Relaxed surfaces of AgRhS2 (R-3m)

Miller indices refer to the conventional cell with roughly a = 3.5 Å, c = 21.4 Å. A slab's termination, or an adsorbate's site, needn't be the most stable one. Unless it was free, the lattice is the bulk crystal's, which may come from another functional.

A (01-12) slab (5 Ag, 5 Rh and 10 S atoms), relaxed in r2SCAN+rVV10:
20
Lattice="3.5101 0 0 0 7.4245 0 0 0 27.3878" pbc="T T F"
S 0 3.469 7.347
Rh 1.755 2.09 7.953
Ag 0 5.636 8.253
S 0 0.572 8.472
S 1.755 2.645 10.128
Ag 1.755 4.99 10.567
Rh 0 1.25 10.752
S 1.755 7.218 11.409
S 0 1.836 13.051
Rh 1.755 0.393 13.694
Ag 0 4.105 13.694
S 0 6.375 14.337
S 1.755 0.993 15.979
Rh 0 6.961 16.635
Ag 1.755 3.221 16.82
S 1.755 5.566 17.26
S 0 0.215 18.916
Ag 0 2.575 19.135
Rh 1.755 6.121 19.434
S 0 4.741 20.041

A (01-15) slab (12 Ag, 12 Rh and 24 S atoms), relaxed in r2SCAN+rVV10:
48
Lattice="7.0203 0 0 1.7551 8.757 0 0 0 29.2766" pbc="T T F"
S 3.503 5.019 8.443
S 7.039 5.034 8.413
S 3.517 1.884 8.505
S 7.021 1.883 8.452
Rh 5.248 3.503 8.544
Ag 1.75 8.177 8.544
Rh 1.78 3.502 8.554
Ag 3.618 6.755 10.036
Ag 6.902 6.763 10.003
S 1.754 3.285 10.767
S 5.268 3.279 10.761
Rh 3.511 1.771 10.898
Rh 7.022 1.77 10.883
S 1.774 0.162 11.063
S 5.247 0.159 11.057
Ag 5.299 5.31 12.032
Ag 1.718 5.352 11.972
S 7.018 1.572 13.245
S 3.513 1.571 13.278
Rh 1.754 0.003 13.401
Rh 5.266 0 13.396
S 1.757 7.174 13.51
S 5.264 7.176 13.521
Ag 6.987 3.507 14.587
Ag 3.544 3.454 14.69
S 3.508 8.544 15.767
S 7.022 8.542 15.755
Rh 1.756 6.958 15.876
Rh 5.264 6.961 15.88
S 3.513 5.39 16.031
S 7.017 5.39 15.998
Ag 5.231 1.651 17.244
Ag 1.793 1.61 17.305
S 1.736 6.8 18.213
S 5.284 6.802 18.219
Rh 3.509 5.191 18.393
Rh 7.019 5.191 18.379
S 1.756 3.676 18.51
S 5.262 3.682 18.515
Ag 6.913 0.207 19.241
Ag 3.629 0.198 19.274
Rh 1.73 3.459 20.723
Rh 5.282 3.459 20.732
Ag 3.515 7.541 20.733
S 7.027 1.942 20.833
S 3.509 5.079 20.824
S 7.013 5.077 20.772
S 3.491 1.928 20.864
